Relaxed structures from a DFT study of CoCl2 adsorbed on Co/Si-terminated CoSi(100)

They can include metastable forms and reference structures, such as a clean host or a free molecule. Learned potentials proposed many of the starting structures, and made any amorphous part.

A slab (Cl2Co49Si48), relaxed in rev-vdW-DF2 with the first 48 atoms held:
99
Lattice="12.4992 0 0 -3.1248 9.3744 0 0 0 22.5" pbc="T T F"
Co 0 2.219 6
Co 6.25 2.219 6
Co 3.125 5.344 6
Co 9.374 5.344 6
Co 0 8.469 6
Co 6.25 8.469 6
Si 0.983 0 6.055
Si 7.232 0 6.055
Si 4.107 3.125 6.055
Si 10.357 3.125 6.055
Si 0.983 6.25 6.055
Si 7.232 6.25 6.055
Si 4.687 0.58 6.874
Si 10.937 0.58 6.874
Co 2.468 1.562 6.929
Co 8.718 1.562 6.929
Si 1.562 3.704 6.874
Si 7.812 3.704 6.874
Co -0.657 4.687 6.929
Co 5.593 4.687 6.929
Si -1.562 6.829 6.874
Si 4.687 6.829 6.874
Co 2.468 7.812 6.929
Co 8.718 7.812 6.929
Co 4.687 2.468 8.21
Co 10.937 2.468 8.21
Co 1.562 5.593 8.21
Co 7.812 5.593 8.21
Co -1.562 8.718 8.21
Co 4.687 8.718 8.21
Si 0.58 1.562 8.264
Si 6.829 1.562 8.264
Si 3.704 4.687 8.264
Si 9.954 4.687 8.264
Si 0.58 7.812 8.264
Si 6.829 7.812 8.264
Co 5.344 0 9.139
Co 11.594 0 9.139
Si 3.125 0.983 9.084
Si 9.374 0.983 9.084
Co 2.219 3.125 9.139
Co 8.469 3.125 9.139
Si 0 4.107 9.084
Si 6.25 4.107 9.084
Co -0.906 6.25 9.139
Co 5.344 6.25 9.139
Si 3.125 7.232 9.084
Si 9.374 7.232 9.084
Co 0.012 2.215 10.425
Co 6.277 2.219 10.412
Co 3.143 5.337 10.434
Co 9.388 5.341 10.425
Co 0.008 8.479 10.431
Co 6.259 8.459 10.43
Si 0.981 0.012 10.505
Si 4.122 3.109 10.463
Si 10.361 3.118 10.494
Si 0.985 6.26 10.487
Si 7.236 6.254 10.484
Si 4.111 9.365 10.487
Si 4.691 0.569 11.295
Si 10.945 0.567 11.302
Co 8.742 1.526 11.304
Co 2.466 1.583 11.348
Si 1.554 3.697 11.315
Si 7.84 3.684 11.297
Co -0.652 4.671 11.293
Co 5.628 4.667 11.318
Si -1.564 6.83 11.304
Co 2.479 7.793 11.317
Co 8.726 7.788 11.31
Si 4.699 6.81 11.35
Co 4.753 2.466 12.573
Co 10.996 2.485 12.625
Co 1.568 5.593 12.599
Co 7.855 5.601 12.594
Co -1.525 8.749 12.624
Co 4.707 8.729 12.609
Si 3.743 4.584 12.666
Si 6.872 1.535 12.844
Si 9.978 4.679 12.843
Si 0.598 7.808 12.849
Si 0.625 1.548 12.889
Si 6.829 7.762 12.865
Co 8.488 3.054 13.398
Si 0.027 4.099 13.436
Co -0.931 6.214 13.417
Co 8.448 9.317 13.403
Co 2.186 9.371 13.417
Si 9.465 0.914 13.459
Si 3.204 0.964 13.482
Si 6.388 4.008 13.456
Co 5.389 6.099 13.527
Si 9.453 7.194 13.463
Si 3.123 7.293 13.529
Co 2.196 3.09 13.574
Co 3.286 5.385 14.637
Cl 2.277 3.728 15.739
Cl 5.045 6.105 15.755

A slab (Cl2Co49Si48), relaxed in rev-vdW-DF2 with the first 48 atoms held:
99
Lattice="12.4992 0 0 -3.1248 9.3744 0 0 0 22.5" pbc="T T F"
Co 0 2.219 6
Co 6.25 2.219 6
Co 3.125 5.344 6
Co 9.374 5.344 6
Co 0 8.469 6
Co 6.25 8.469 6
Si 0.983 0 6.055
Si 7.232 0 6.055
Si 4.107 3.125 6.055
Si 10.357 3.125 6.055
Si 0.983 6.25 6.055
Si 7.232 6.25 6.055
Si 4.687 0.58 6.874
Si 10.937 0.58 6.874
Co 2.468 1.562 6.929
Co 8.718 1.562 6.929
Si 1.562 3.704 6.874
Si 7.812 3.704 6.874
Co -0.657 4.687 6.929
Co 5.593 4.687 6.929
Si -1.562 6.829 6.874
Si 4.687 6.829 6.874
Co 2.468 7.812 6.929
Co 8.718 7.812 6.929
Co 4.687 2.468 8.21
Co 10.937 2.468 8.21
Co 1.562 5.593 8.21
Co 7.812 5.593 8.21
Co -1.562 8.718 8.21
Co 4.687 8.718 8.21
Si 0.58 1.562 8.264
Si 6.829 1.562 8.264
Si 3.704 4.687 8.264
Si 9.954 4.687 8.264
Si 0.58 7.812 8.264
Si 6.829 7.812 8.264
Co 5.344 0 9.139
Co 11.594 0 9.139
Si 3.125 0.983 9.084
Si 9.374 0.983 9.084
Co 2.219 3.125 9.139
Co 8.469 3.125 9.139
Si 0 4.107 9.084
Si 6.25 4.107 9.084
Co -0.906 6.25 9.139
Co 5.344 6.25 9.139
Si 3.125 7.232 9.084
Si 9.374 7.232 9.084
Co 0.016 2.213 10.425
Co 6.261 2.225 10.429
Co 3.137 5.34 10.424
Co 9.402 5.347 10.422
Co 0.015 8.461 10.424
Co 6.266 8.463 10.428
Si 7.231 0.003 10.472
Si 4.105 3.128 10.501
Si 10.367 3.125 10.484
Si 0.987 6.241 10.499
Si 7.245 6.245 10.488
Si -2.141 9.368 10.498
Si 4.69 0.566 11.306
Si 10.961 0.58 11.316
Co 2.478 1.524 11.316
Co 8.726 1.556 11.279
Si 1.578 3.686 11.305
Si 7.825 3.703 11.293
Co -0.625 4.651 11.312
Co 5.596 4.687 11.332
Si -1.545 6.81 11.304
Si 4.694 6.805 11.332
Co 2.485 7.782 11.311
Co 8.736 7.812 11.337
Co 4.721 2.484 12.616
Co 10.971 2.482 12.603
Co 1.636 5.608 12.626
Co 7.881 5.593 12.595
Co -1.521 8.704 12.613
Co 4.702 8.753 12.578
Si 6.798 7.826 12.708
Si 6.853 1.544 12.837
Si 9.998 4.654 12.839
Si 0.609 7.791 12.847
Si 0.593 1.506 12.881
Si 3.761 4.675 12.888
Si 9.403 0.974 13.433
Co 2.212 3.06 13.402
Co 8.458 3.075 13.411
Si 6.357 4.023 13.44
Co -0.884 6.173 13.404
Co 2.211 9.318 13.415
Si 3.209 0.924 13.469
Si 0.109 4.043 13.461
Si 9.498 7.114 13.518
Si 3.221 7.203 13.466
Co 8.405 9.316 13.525
Co 5.396 6.151 13.568
Co 7.594 7.298 14.683
Cl 5.954 6.261 15.752
Cl 8.337 9.04 15.8
